Relaxed structures from a DFT study of the coincidence interface of tetragonal MoSi2(110) with N-terminated wurtzite AlN(000-1)

They can include metastable forms and reference structures, such as a clean host or a free molecule. Learned potentials proposed many of the starting structures, and made any amorphous part.

A slab (Al36Mo27N36Si54), relaxed in r2SCAN with the first 30 atoms held:
153
Lattice="9.0347 0 0 4.4959 7.8367 0 0 0 37.5979" pbc="T T F"
N 1.298 1.207 14.093
N 8.833 3.816 14.14
N 7.306 6.453 14.143
N 4.281 1.218 14.21
N 7.326 1.229 14.217
N 2.79 3.796 14.203
N 5.795 3.817 14.228
N 4.315 6.432 14.212
N 10.301 6.428 14.257
Al 2.758 0.34 14.814
Al 10.304 2.911 14.801
Al 5.811 0.359 14.92
Al 8.858 0.356 14.854
Al 4.296 2.95 14.925
Al 7.338 2.995 14.878
Al 8.756 5.531 14.876
Al 5.85 5.563 14.878
Al 11.84 5.551 14.912
Si 12.154 7.495 17.321
Mo 0.936 0.997 17.384
Si 7.702 2.291 17.397
Si 9.954 3.616 17.375
Mo 7.682 4.904 17.419
Si 5.426 6.222 17.395
Si 9.951 6.218 17.387
Si 7.698 7.517 17.378
Mo 5.437 1.001 17.532
Si 3.211 2.314 17.49
Si 5.39 3.575 17.479
Mo 3.179 4.898 17.529
N 2.805 0.34 6.831
N 5.816 0.338 6.822
N 8.824 0.338 6.835
N 4.302 2.952 6.825
N 7.313 2.95 6.828
N 10.326 2.953 6.833
N 5.799 5.564 6.826
N 8.815 5.565 6.83
N 11.823 5.565 6.824
Al 1.297 1.211 7.211
Al 4.312 1.212 7.217
Al 7.318 1.211 7.226
Al 2.798 3.826 7.218
Al 5.807 3.824 7.22
Al 8.818 3.824 7.215
Al 4.293 6.434 7.226
Al 7.306 6.435 7.214
Al 10.32 6.437 7.228
N 1.295 1.21 9.187
N 4.319 1.214 9.187
N 7.315 1.212 9.193
N 2.803 3.831 9.188
N 5.808 3.824 9.188
N 8.815 3.826 9.187
N 4.293 6.431 9.194
N 7.306 6.432 9.185
N 10.324 6.44 9.194
Al 2.811 0.34 9.726
Al 8.82 0.336 9.743
Al 10.329 2.957 9.727
Al 8.818 5.568 9.747
Al 5.817 0.338 9.772
Al 4.305 2.953 9.753
Al 7.311 2.952 9.752
Al 5.8 5.561 9.751
Al 11.823 5.566 9.771
N 2.813 0.34 11.65
N 5.815 0.336 11.71
N 8.814 0.332 11.672
N 4.304 2.952 11.684
N 7.307 2.951 11.682
N 10.331 2.959 11.65
N 5.798 5.558 11.682
N 8.821 5.569 11.67
N 11.82 5.566 11.708
Al 1.297 1.21 12.192
Al 8.823 3.826 12.239
Al 7.31 6.438 12.241
Al 4.305 1.214 12.278
Al 7.321 1.216 12.292
Al 2.797 3.819 12.273
Al 5.804 3.821 12.286
Al 4.299 6.434 12.289
Al 10.311 6.433 12.32
Si 8.852 0.349 19.598
Si 8.803 5.553 19.62
Si 4.323 0.341 19.657
Si 2.035 1.634 19.65
Si 6.562 1.639 19.658
Mo 4.305 2.948 19.734
Mo 8.827 2.95 19.662
Si 6.576 4.264 19.653
Si 11.089 4.262 19.655
Si 4.293 5.558 19.656
Mo 6.556 6.87 19.662
Mo 11.078 6.871 19.685
Mo 0.924 0.991 21.929
Mo 5.444 0.991 21.949
Si 3.188 2.301 21.93
Si 7.713 2.304 21.915
Si 5.432 3.602 21.935
Si 9.941 3.599 21.917
Mo 3.176 4.913 21.947
Mo 7.696 4.911 21.936
Si 5.444 6.226 21.919
Si 9.96 6.224 21.913
Si 7.673 7.513 21.922
Si 12.19 7.516 21.911
Si 4.327 0.344 24.195
Si 8.843 0.34 24.176
Si 2.042 1.634 24.177
Si 6.56 1.637 24.184
Mo 8.832 2.946 24.198
Mo 4.31 2.956 24.197
Si 6.587 4.271 24.191
Si 11.092 4.265 24.179
Si 4.294 5.562 24.188
Si 8.811 5.561 24.189
Mo 6.557 6.874 24.204
Mo 11.074 6.866 24.201
Si 3.186 2.299 26.422
Si 7.705 2.3 26.443
Si 5.444 3.609 26.423
Si 9.942 3.598 26.447
Si 12.195 7.521 26.441
Mo 0.926 0.976 26.463
Mo 5.441 0.995 26.456
Mo 3.185 4.91 26.47
Mo 7.692 4.918 26.457
Si 5.458 6.218 26.481
Si 9.95 6.222 26.478
Si 7.675 7.51 26.503
Si 2.063 1.662 28.649
Mo 4.277 2.952 28.646
Mo 8.845 2.967 28.646
Si 8.844 0.402 28.704
Si 6.506 1.735 28.716
Si 6.645 4.219 28.726
Si 11.017 4.329 28.693
Si 4.337 5.459 28.684
Mo 11.085 6.912 28.661
Si 4.384 0.258 28.763
Mo 6.564 6.838 28.788
Si 8.821 5.57 28.852
Si 3.537 1.271 30.733
Mo 4.073 6.73 30.733
Si 7.51 1.211 30.764
Mo 3.292 3.779 30.79
Mo 1.01 1.333 30.852
Si 9.705 3.786 30.948
Si 5.719 4.831 30.895
Si 10.809 5.871 30.96
Si 6.582 6.974 31.404

A slab (Al36Mo27N36Si54, net moment 6.1 μB), relaxed in r2SCAN with the first 30 atoms held:
153
Lattice="9.0347 0 0 4.4959 7.8367 0 0 0 37.5979" pbc="T T F"
N 1.298 1.207 14.093
N 8.833 3.816 14.14
N 7.306 6.453 14.143
N 4.281 1.218 14.21
N 7.326 1.229 14.217
N 2.79 3.796 14.203
N 5.795 3.817 14.228
N 4.315 6.432 14.212
N 10.301 6.428 14.257
Al 2.758 0.34 14.814
Al 10.304 2.911 14.801
Al 5.811 0.359 14.92
Al 8.858 0.356 14.854
Al 4.296 2.95 14.925
Al 7.338 2.995 14.878
Al 8.756 5.531 14.876
Al 5.85 5.563 14.878
Al 11.84 5.551 14.912
Si 12.154 7.495 17.321
Mo 0.936 0.997 17.384
Si 7.702 2.291 17.397
Si 9.954 3.616 17.375
Mo 7.682 4.904 17.419
Si 5.426 6.222 17.395
Si 9.951 6.218 17.387
Si 7.698 7.517 17.378
Mo 5.437 1.001 17.532
Si 3.211 2.314 17.49
Si 5.39 3.575 17.479
Mo 3.179 4.898 17.529
N 5.815 0.337 6.619
N 10.325 2.952 6.624
N 5.797 5.563 6.622
N 2.804 0.339 6.872
N 8.823 0.337 6.874
N 4.301 2.95 6.867
N 7.311 2.95 6.869
N 8.813 5.565 6.871
N 11.822 5.565 6.868
Al 4.383 1.169 7.222
Al 7.246 1.169 7.226
Al 1.295 1.292 7.214
Al 2.726 3.784 7.218
Al 8.887 3.782 7.216
Al 5.805 3.905 7.22
Al 4.363 6.392 7.225
Al 7.233 6.393 7.218
Al 10.318 6.519 7.227
N 1.294 1.206 9.157
N 4.314 1.214 9.161
N 7.317 1.212 9.166
N 2.803 3.83 9.159
N 5.807 3.82 9.16
N 8.812 3.826 9.157
N 4.29 6.432 9.165
N 7.308 6.433 9.158
N 10.322 6.437 9.167
Al 2.809 0.339 9.74
Al 10.327 2.956 9.734
Al 5.815 0.338 9.777
Al 8.819 0.335 9.753
Al 4.304 2.952 9.762
Al 7.31 2.951 9.76
Al 5.799 5.561 9.756
Al 8.817 5.566 9.756
Al 11.822 5.565 9.777
N 2.812 0.34 11.645
N 10.33 2.957 11.64
N 5.814 0.336 11.7
N 8.813 0.332 11.665
N 4.303 2.951 11.678
N 7.306 2.951 11.676
N 5.797 5.557 11.673
N 8.819 5.568 11.665
N 11.819 5.565 11.701
Al 1.296 1.209 12.206
Al 8.822 3.824 12.248
Al 4.303 1.213 12.29
Al 7.32 1.215 12.302
Al 2.795 3.818 12.285
Al 5.802 3.821 12.297
Al 4.298 6.434 12.299
Al 7.309 6.438 12.252
Al 10.311 6.432 12.329
Si 8.851 0.349 19.598
Si 8.802 5.554 19.62
Si 4.322 0.341 19.657
Si 2.034 1.634 19.651
Si 6.561 1.638 19.658
Mo 4.304 2.949 19.734
Mo 8.826 2.95 19.663
Si 6.575 4.264 19.654
Si 11.087 4.263 19.655
Si 4.291 5.559 19.656
Mo 6.555 6.87 19.663
Mo 11.077 6.871 19.687
Mo 0.922 0.991 21.93
Mo 5.442 0.991 21.95
Si 3.186 2.302 21.93
Si 7.71 2.304 21.915
Si 5.429 3.602 21.936
Si 9.938 3.599 21.918
Mo 3.174 4.913 21.948
Mo 7.694 4.912 21.937
Si 5.442 6.227 21.92
Si 9.957 6.224 21.914
Si 7.67 7.513 21.923
Si 12.188 7.516 21.911
Si 4.324 0.345 24.196
Si 8.84 0.341 24.177
Si 2.038 1.634 24.178
Si 6.557 1.638 24.185
Mo 8.829 2.947 24.199
Mo 4.307 2.957 24.198
Si 6.583 4.272 24.192
Si 11.089 4.266 24.179
Si 4.291 5.562 24.189
Si 8.808 5.562 24.19
Mo 6.554 6.875 24.205
Mo 11.071 6.867 24.202
Si 3.182 2.3 26.422
Si 7.701 2.301 26.443
Si 5.44 3.61 26.424
Si 9.938 3.598 26.448
Si 12.191 7.522 26.442
Mo 0.922 0.976 26.463
Mo 5.437 0.996 26.457
Mo 3.181 4.911 26.471
Mo 7.688 4.919 26.458
Si 5.453 6.219 26.482
Si 9.946 6.223 26.479
Si 7.671 7.511 26.504
Si 2.059 1.661 28.649
Mo 4.271 2.953 28.647
Mo 8.841 2.967 28.647
Si 8.839 0.402 28.705
Si 6.501 1.737 28.716
Si 6.64 4.219 28.727
Si 11.012 4.33 28.694
Si 4.332 5.461 28.684
Mo 11.08 6.912 28.661
Si 4.378 0.259 28.765
Mo 6.558 6.839 28.788
Si 8.816 5.571 28.851
Si 3.534 1.274 30.738
Mo 4.068 6.732 30.735
Si 7.503 1.21 30.765
Mo 1.006 1.335 30.85
Mo 3.287 3.781 30.791
Si 9.701 3.788 30.949
Si 5.714 4.834 30.892
Si 10.805 5.874 30.96
Si 6.58 6.978 31.402

A slab (Al36Mo27N36Si54), relaxed in r2SCAN with the first 30 atoms held:
153
Lattice="9.0347 0 0 4.4959 7.8367 0 0 0 37.3902" pbc="T T F"
N 1.298 1.207 16.066
N 8.833 3.816 16.113
N 7.306 6.453 16.117
N 4.281 1.218 16.183
N 7.326 1.229 16.191
N 2.79 3.796 16.176
N 5.795 3.817 16.202
N 4.315 6.432 16.186
N 10.301 6.428 16.231
Al 2.758 0.34 16.787
Al 8.858 0.356 16.827
Al 10.304 2.911 16.774
Al 8.756 5.531 16.849
Al 5.811 0.359 16.894
Al 4.296 2.95 16.898
Al 7.338 2.995 16.852
Al 5.85 5.563 16.852
Al 11.84 5.551 16.885
Si 9.954 3.616 19.348
Si 12.154 7.495 19.294
Mo 0.936 0.997 19.358
Si 7.702 2.291 19.371
Mo 7.682 4.904 19.393
Si 5.426 6.222 19.369
Si 9.951 6.218 19.36
Si 7.698 7.517 19.351
Mo 5.437 1.001 19.506
Si 3.211 2.314 19.463
Si 5.39 3.575 19.453
Mo 3.179 4.898 19.502
Mo 8.815 0.342 6.513
Mo 10.312 2.956 6.514
Mo 11.813 5.565 6.51
Si 2.189 0.696 6.823
Si 3.685 3.305 6.823
Si 5.184 5.919 6.825
Si 7.941 2.579 6.882
Si 9.442 5.196 6.882
Si 10.94 7.804 6.882
N 2.789 0.346 8.491
N 5.826 0.325 8.535
N 7.323 2.938 8.536
N 4.287 2.958 8.489
N 5.785 5.57 8.491
N 8.825 5.553 8.536
N 8.828 0.33 8.71
N 10.331 2.947 8.711
N 11.828 5.558 8.705
Al 4.307 1.211 9.122
Al 5.802 3.823 9.123
Al 7.302 6.434 9.12
Al 8.828 3.812 9.245
Al 1.275 1.218 9.268
Al 7.329 1.198 9.251
Al 2.779 3.833 9.275
Al 4.273 6.44 9.278
Al 10.332 6.424 9.254
N 4.312 1.212 11.025
N 5.803 3.822 11.025
N 7.302 6.431 11.022
N 1.297 1.204 11.139
N 7.299 1.217 11.122
N 2.804 3.824 11.144
N 8.798 3.831 11.115
N 4.295 6.426 11.148
N 10.306 6.444 11.124
Al 2.815 0.333 11.711
Al 4.31 2.945 11.735
Al 10.323 2.955 11.745
Al 5.806 5.554 11.732
Al 8.799 5.573 11.747
Al 5.798 0.345 11.77
Al 8.815 0.335 11.76
Al 7.292 2.958 11.751
Al 11.818 5.565 11.787
N 2.817 0.334 13.586
N 8.807 0.333 13.633
N 4.308 2.946 13.622
N 7.297 2.953 13.631
N 10.323 2.958 13.612
N 5.802 5.551 13.619
N 8.811 5.57 13.621
N 5.806 0.338 13.656
N 11.814 5.565 13.671
Al 1.297 1.206 14.207
Al 8.817 3.824 14.249
Al 4.299 1.212 14.296
Al 7.315 1.215 14.304
Al 2.795 3.813 14.286
Al 5.799 3.819 14.303
Al 4.298 6.432 14.298
Al 7.304 6.439 14.253
Al 10.306 6.434 14.331
Si 4.323 0.337 21.634
Si 8.85 0.347 21.574
Si 2.036 1.633 21.631
Si 6.564 1.636 21.634
Mo 8.826 2.949 21.638
Si 6.574 4.261 21.634
Si 11.085 4.262 21.632
Si 4.291 5.559 21.632
Si 8.805 5.554 21.595
Mo 6.556 6.868 21.637
Mo 4.304 2.947 21.705
Mo 11.078 6.87 21.664
Mo 0.924 0.988 23.906
Mo 5.444 0.99 23.922
Si 3.187 2.299 23.911
Si 7.712 2.301 23.894
Si 5.429 3.598 23.914
Si 9.941 3.597 23.897
Mo 3.175 4.908 23.922
Mo 7.694 4.909 23.909
Si 5.44 6.222 23.894
Si 9.959 6.221 23.891
Si 7.673 7.511 23.898
Si 12.191 7.514 23.889
Si 4.324 0.34 26.165
Si 8.84 0.34 26.16
Si 2.044 1.636 26.162
Si 6.565 1.637 26.164
Mo 4.309 2.948 26.175
Mo 8.827 2.948 26.17
Si 6.574 4.26 26.163
Si 11.089 4.259 26.165
Si 4.294 5.557 26.164
Si 8.813 5.556 26.161
Mo 6.557 6.867 26.17
Mo 11.075 6.867 26.17
Mo 0.926 0.988 28.415
Mo 5.444 0.988 28.416
Si 3.198 2.304 28.449
Si 7.716 2.304 28.448
Si 5.421 3.592 28.449
Si 9.938 3.591 28.448
Mo 3.175 4.907 28.416
Mo 7.692 4.907 28.415
Si 5.446 6.223 28.448
Si 9.964 6.223 28.448
Si 7.668 7.51 28.448
Si 12.185 7.509 28.448
Mo 4.309 2.948 30.608
Mo 8.827 2.947 30.607
Mo 6.557 6.866 30.607
Mo 11.075 6.865 30.608
Si 4.348 0.353 30.682
Si 8.864 0.353 30.68
Si 2.024 1.623 30.68
Si 6.541 1.623 30.682
Si 6.595 4.271 30.68
Si 11.112 4.271 30.682
Si 4.272 5.542 30.682
Si 8.79 5.542 30.68

A slab (Al36Mo24N36Si48), relaxed in r2SCAN with the first 30 atoms held:
144
Lattice="9.0347 0 0 4.4959 7.8367 0 0 0 35.2168" pbc="T T F"
N 1.297 1.208 14.093
N 8.835 3.813 14.142
N 7.308 6.45 14.142
N 4.283 1.217 14.206
N 7.328 1.227 14.215
N 2.79 3.794 14.206
N 5.797 3.814 14.228
N 4.315 6.43 14.215
N 10.303 6.424 14.257
Al 2.759 0.338 14.807
Al 10.305 2.909 14.807
Al 5.812 0.357 14.916
Al 8.859 0.355 14.854
Al 4.298 2.946 14.925
Al 7.339 2.992 14.878
Al 8.757 5.529 14.876
Al 11.841 5.548 14.916
Al 5.852 5.561 14.878
Si 12.153 7.496 17.321
Mo 0.935 0.998 17.384
Si 7.701 2.292 17.396
Si 9.954 3.619 17.376
Mo 7.681 4.905 17.419
Si 5.424 6.224 17.396
Si 9.95 6.22 17.387
Si 7.696 7.518 17.376
Mo 5.436 1.002 17.53
Si 3.21 2.316 17.49
Si 5.388 3.578 17.479
Mo 3.178 4.9 17.53
N 2.806 0.337 6.832
N 5.817 0.336 6.823
N 8.825 0.335 6.835
N 4.304 2.949 6.824
N 7.314 2.948 6.827
N 10.328 2.95 6.832
N 5.8 5.561 6.827
N 8.816 5.563 6.831
N 11.824 5.563 6.823
Al 1.298 1.209 7.212
Al 4.313 1.21 7.218
Al 7.319 1.209 7.226
Al 2.799 3.823 7.218
Al 5.809 3.821 7.221
Al 8.819 3.822 7.215
Al 4.295 6.431 7.226
Al 7.307 6.432 7.215
Al 10.321 6.435 7.228
N 1.296 1.207 9.187
N 4.32 1.211 9.188
N 7.317 1.209 9.193
N 2.805 3.829 9.188
N 5.809 3.822 9.188
N 8.817 3.823 9.186
N 4.294 6.429 9.193
N 7.308 6.429 9.186
N 10.326 6.437 9.194
Al 2.812 0.337 9.727
Al 8.821 0.333 9.743
Al 10.33 2.955 9.727
Al 8.82 5.565 9.747
Al 5.818 0.336 9.772
Al 7.312 2.949 9.751
Al 4.306 2.951 9.753
Al 5.801 5.559 9.751
Al 11.825 5.564 9.772
N 2.814 0.338 11.65
N 10.333 2.957 11.65
N 5.817 0.333 11.709
N 8.815 0.33 11.672
N 7.309 2.95 11.682
N 4.305 2.95 11.684
N 5.799 5.556 11.682
N 8.822 5.567 11.67
N 11.822 5.564 11.709
Al 1.298 1.208 12.192
Al 8.824 3.823 12.24
Al 7.311 6.436 12.24
Al 4.307 1.212 12.276
Al 7.323 1.214 12.291
Al 2.798 3.817 12.276
Al 5.805 3.819 12.286
Al 4.3 6.432 12.291
Al 10.313 6.43 12.321
Si 8.85 0.35 19.6
Si 8.802 5.555 19.621
Si 4.322 0.343 19.657
Si 2.035 1.635 19.652
Si 6.561 1.64 19.658
Mo 4.304 2.95 19.733
Mo 8.826 2.951 19.661
Si 6.574 4.264 19.654
Si 11.087 4.262 19.657
Si 4.291 5.559 19.658
Mo 6.555 6.872 19.661
Mo 11.076 6.872 19.685
Mo 0.923 0.991 21.93
Mo 5.443 0.992 21.945
Si 3.185 2.301 21.935
Si 7.71 2.304 21.919
Si 5.429 3.601 21.938
Si 9.94 3.6 21.921
Mo 3.173 4.912 21.945
Mo 7.693 4.912 21.932
Si 5.439 6.225 21.919
Si 9.958 6.224 21.915
Si 7.673 7.515 21.921
Si 12.19 7.517 21.914
Si 4.322 0.343 24.189
Si 8.839 0.343 24.185
Si 2.043 1.64 24.186
Si 6.563 1.641 24.188
Mo 4.308 2.952 24.198
Mo 8.825 2.951 24.193
Si 6.572 4.263 24.188
Si 11.087 4.262 24.189
Si 4.293 5.561 24.188
Si 8.811 5.56 24.185
Mo 6.556 6.87 24.193
Mo 11.073 6.87 24.194
Mo 0.925 0.992 26.439
Mo 5.442 0.993 26.439
Mo 3.173 4.911 26.439
Mo 7.691 4.911 26.439
Si 3.196 2.308 26.473
Si 7.714 2.308 26.472
Si 5.419 3.596 26.473
Si 9.936 3.595 26.472
Si 5.444 6.227 26.472
Si 9.962 6.227 26.472
Si 7.667 7.514 26.472
Si 12.184 7.513 26.472
Mo 4.308 2.952 28.632
Mo 8.825 2.952 28.631
Mo 6.556 6.87 28.631
Mo 11.073 6.87 28.632
Si 4.345 0.357 28.706
Si 8.863 0.357 28.704
Si 2.022 1.628 28.704
Si 6.54 1.628 28.706
Si 6.593 4.276 28.704
Si 11.111 4.276 28.706
Si 4.27 5.546 28.706
Si 8.788 5.547 28.704

A slab (Al36Mo24N36Si48, net moment 5.8 μB), relaxed in r2SCAN with the first 30 atoms held:
144
Lattice="9.0347 0 0 4.4959 7.8367 0 0 0 35.2168" pbc="T T F"
N 1.297 1.208 14.093
N 8.835 3.813 14.142
N 7.308 6.45 14.142
N 4.283 1.217 14.206
N 7.328 1.227 14.215
N 2.79 3.794 14.206
N 5.797 3.814 14.228
N 4.315 6.43 14.215
N 10.303 6.424 14.257
Al 2.759 0.338 14.807
Al 10.305 2.909 14.807
Al 5.812 0.357 14.916
Al 8.859 0.355 14.854
Al 4.298 2.946 14.925
Al 7.339 2.992 14.878
Al 8.757 5.529 14.876
Al 11.841 5.548 14.916
Al 5.852 5.561 14.878
Si 12.153 7.496 17.321
Mo 0.935 0.998 17.384
Si 7.701 2.292 17.396
Si 9.954 3.619 17.376
Mo 7.681 4.905 17.419
Si 5.424 6.224 17.396
Si 9.95 6.22 17.387
Si 7.696 7.518 17.376
Mo 5.436 1.002 17.53
Si 3.21 2.316 17.49
Si 5.388 3.578 17.479
Mo 3.178 4.9 17.53
N 5.816 0.335 6.619
N 10.326 2.95 6.624
N 5.799 5.561 6.622
N 2.805 0.336 6.873
N 8.824 0.335 6.874
N 4.302 2.947 6.867
N 7.312 2.947 6.869
N 8.814 5.562 6.871
N 11.823 5.562 6.868
Al 4.384 1.167 7.222
Al 7.247 1.166 7.226
Al 1.296 1.29 7.214
Al 2.727 3.782 7.218
Al 8.889 3.78 7.215
Al 5.807 3.903 7.22
Al 4.365 6.39 7.225
Al 7.234 6.39 7.218
Al 10.319 6.517 7.227
N 1.295 1.203 9.157
N 4.315 1.212 9.161
N 7.318 1.209 9.166
N 2.804 3.828 9.159
N 5.808 3.818 9.16
N 8.814 3.823 9.157
N 4.291 6.43 9.165
N 7.309 6.431 9.159
N 10.324 6.434 9.167
Al 2.81 0.337 9.74
Al 10.329 2.953 9.734
Al 5.816 0.335 9.777
Al 8.821 0.332 9.753
Al 7.311 2.949 9.76
Al 4.305 2.95 9.762
Al 5.8 5.558 9.757
Al 8.818 5.564 9.756
Al 11.824 5.563 9.778
N 2.813 0.338 11.645
N 10.331 2.955 11.64
N 5.815 0.333 11.7
N 8.815 0.329 11.665
N 4.304 2.95 11.678
N 7.307 2.949 11.676
N 5.798 5.555 11.673
N 8.821 5.565 11.665
N 11.821 5.563 11.701
Al 1.297 1.208 12.206
Al 8.824 3.822 12.25
Al 4.305 1.211 12.288
Al 7.322 1.213 12.3
Al 2.796 3.816 12.287
Al 5.804 3.818 12.297
Al 4.299 6.431 12.3
Al 7.31 6.436 12.25
Al 10.313 6.429 12.329
Si 8.85 0.35 19.599
Si 8.802 5.555 19.621
Si 4.322 0.342 19.658
Si 2.035 1.635 19.653
Si 6.562 1.639 19.658
Mo 4.304 2.949 19.733
Mo 8.826 2.951 19.662
Si 6.573 4.264 19.655
Si 11.086 4.263 19.658
Si 4.291 5.56 19.658
Mo 6.555 6.871 19.662
Mo 11.076 6.872 19.686
Mo 0.923 0.991 21.93
Mo 5.443 0.992 21.946
Si 3.185 2.302 21.935
Si 7.71 2.304 21.919
Si 5.429 3.601 21.939
Si 9.94 3.6 21.922
Mo 3.173 4.912 21.946
Mo 7.692 4.912 21.933
Si 5.439 6.226 21.919
Si 9.957 6.224 21.916
Si 7.672 7.515 21.922
Si 12.19 7.517 21.914
Si 4.322 0.343 24.19
Si 8.839 0.344 24.185
Si 2.043 1.64 24.187
Si 6.563 1.641 24.189
Mo 4.307 2.952 24.199
Mo 8.825 2.952 24.194
Si 6.572 4.263 24.188
Si 11.087 4.263 24.19
Si 4.293 5.561 24.189
Si 8.811 5.56 24.185
Mo 6.555 6.87 24.194
Mo 11.073 6.87 24.194
Mo 0.925 0.992 26.439
Mo 5.442 0.993 26.44
Mo 3.173 4.911 26.44
Mo 7.691 4.911 26.439
Si 3.196 2.308 26.474
Si 7.714 2.308 26.473
Si 5.419 3.596 26.474
Si 9.936 3.595 26.473
Si 5.444 6.227 26.473
Si 9.962 6.227 26.472
Si 7.667 7.514 26.473
Si 12.184 7.514 26.472
Mo 4.308 2.952 28.633
Mo 8.825 2.952 28.632
Mo 6.555 6.87 28.632
Mo 11.073 6.87 28.632
Si 4.345 0.357 28.706
Si 8.862 0.357 28.704
Si 2.022 1.628 28.705
Si 6.54 1.628 28.707
Si 6.593 4.276 28.705
Si 11.111 4.276 28.707
Si 4.27 5.546 28.707
Si 8.788 5.547 28.705

A periodic cell (Al36Mo27N36Si54), relaxed in r2SCAN with the first 30 atoms held:
153
Lattice="9.0347 0 0 4.4959 7.8367 0 1.1527 0.6486 26.192" pbc="T T T"
Mo 8.818 0.349 1.242
Si 8.802 2.968 1.233
Si 8.798 5.569 1.245
Si 11.001 6.846 1.179
Si 6.545 6.868 1.236
Si 6.549 1.642 1.255
Si 2.058 1.666 1.348
Si 4.237 2.927 1.337
Mo 6.529 4.255 1.278
Si 4.273 5.574 1.253
Mo 4.284 0.352 1.391
Mo 11.061 4.25 1.387
N 10.333 1.207 24.143
N 8.833 3.816 24.19
N 7.306 6.453 24.194
N 4.281 1.218 24.26
N 7.326 1.229 24.268
N 5.795 3.817 24.279
N 11.825 3.796 24.253
N 10.301 6.428 24.307
N 13.349 6.432 24.262
Al 10.304 2.911 24.851
Al 7.338 2.995 24.929
Al 8.756 5.531 24.926
Al 5.85 5.563 24.929
Al 7.253 8.177 24.864
Al 13.354 8.193 24.904
Al 4.296 2.95 24.975
Al 11.84 5.551 24.962
Al 10.307 8.196 24.971
Si 0.883 0.985 3.515
Si 5.41 0.987 3.519
Mo 7.672 2.301 3.523
Si 5.422 3.614 3.518
Si 9.931 3.614 3.515
Si 3.138 4.911 3.514
Si 7.652 4.906 3.48
Mo 5.404 6.22 3.521
Mo 9.925 6.222 3.549
Si 7.667 7.526 3.519
Si 12.193 7.536 3.459
Mo 3.151 2.299 3.59
Mo 4.29 0.343 5.813
Mo 8.805 0.341 5.787
Si 2.035 1.651 5.793
Si 6.557 1.653 5.78
Si 4.277 2.95 5.798
Si 8.782 2.947 5.778
Mo 6.54 4.262 5.793
Mo 11.056 4.26 5.804
Si 4.291 5.578 5.774
Si 8.804 5.574 5.774
Si 6.521 6.865 5.784
Si 11.036 6.867 5.771
Si 0.889 0.987 8.044
Si 9.932 3.611 8.026
Si 3.142 4.91 8.025
Si 12.184 7.532 8.042
Si 5.402 0.985 8.064
Mo 3.156 2.308 8.068
Mo 7.67 2.293 8.052
Si 5.429 3.616 8.055
Si 7.65 4.906 8.053
Mo 5.405 6.227 8.051
Mo 9.92 6.212 8.063
Si 7.676 7.535 8.066
Mo 4.289 0.342 10.349
Mo 8.806 0.343 10.307
Si 2.045 1.645 10.304
Si 6.552 1.645 10.346
Si 4.304 2.927 10.329
Si 8.776 2.949 10.286
Mo 6.539 4.26 10.3
Mo 11.056 4.259 10.299
Si 4.299 5.571 10.282
Si 8.774 5.593 10.326
Si 6.524 6.877 10.339
Si 11.03 6.875 10.302
Si 9.847 3.738 12.408
Si 3.226 4.785 12.402
Si 9.97 0.988 12.523
Mo 7.709 2.344 12.534
Mo 5.369 6.179 12.52
Si 12.136 7.535 12.521
Mo 3.193 2.263 12.597
Si 7.61 4.941 12.644
Mo 9.883 6.252 12.59
Si 5.469 3.581 12.653
Si 7.676 7.463 12.738
Si 5.406 1.056 12.775
Mo 10.295 2.779 14.577
Mo 11.839 5.746 14.579
Mo 13.308 8.171 14.69
Si 2.324 0.464 14.833
Si 3.755 3.413 14.845
Si 9.394 5.127 14.878
Si 5.283 5.854 14.929
Si 10.762 8.039 14.863
Si 7.824 2.629 14.956
N 7.305 2.948 16.63
N 4.273 2.98 16.55
N 8.837 5.535 16.579
N 5.806 5.559 16.601
N 7.312 8.169 16.575
N 10.286 8.179 16.609
N 10.337 2.93 16.782
N 11.818 5.574 16.784
N 13.326 8.17 16.84
Al 4.295 1.239 17.209
Al 5.789 3.816 17.23
Al 7.336 6.42 17.21
Al 1.299 1.208 17.339
Al 7.315 1.192 17.328
Al 2.767 3.844 17.335
Al 8.84 3.805 17.319
Al 10.32 6.435 17.306
Al 4.271 6.436 17.361
N 4.309 1.221 19.11
N 5.801 3.82 19.119
N 7.309 6.427 19.106
N 1.307 1.198 19.215
N 7.294 1.216 19.199
N 2.804 3.827 19.213
N 8.801 3.827 19.188
N 4.299 6.42 19.23
N 10.302 6.448 19.19
Al 4.304 2.95 19.821
Al 7.295 2.955 19.831
Al 10.327 2.951 19.815
Al 5.809 5.554 19.817
Al 8.806 5.57 19.825
Al 7.315 8.167 19.793
Al 10.29 8.182 19.845
Al 13.314 8.171 19.827
Al 11.814 5.567 19.855
N 4.307 2.947 21.705
N 7.298 2.952 21.709
N 10.325 2.957 21.685
N 5.804 5.551 21.702
N 8.814 5.568 21.699
N 11.813 5.566 21.744
N 7.315 8.169 21.667
N 10.301 8.174 21.733
N 13.304 8.17 21.705
Al 10.332 1.205 22.281
Al 8.819 3.822 22.325
Al 7.307 6.438 22.331
Al 4.299 1.212 22.373
Al 7.316 1.214 22.379
Al 5.799 3.819 22.381
Al 11.828 3.815 22.362
Al 10.307 6.434 22.407
Al 13.332 6.433 22.371
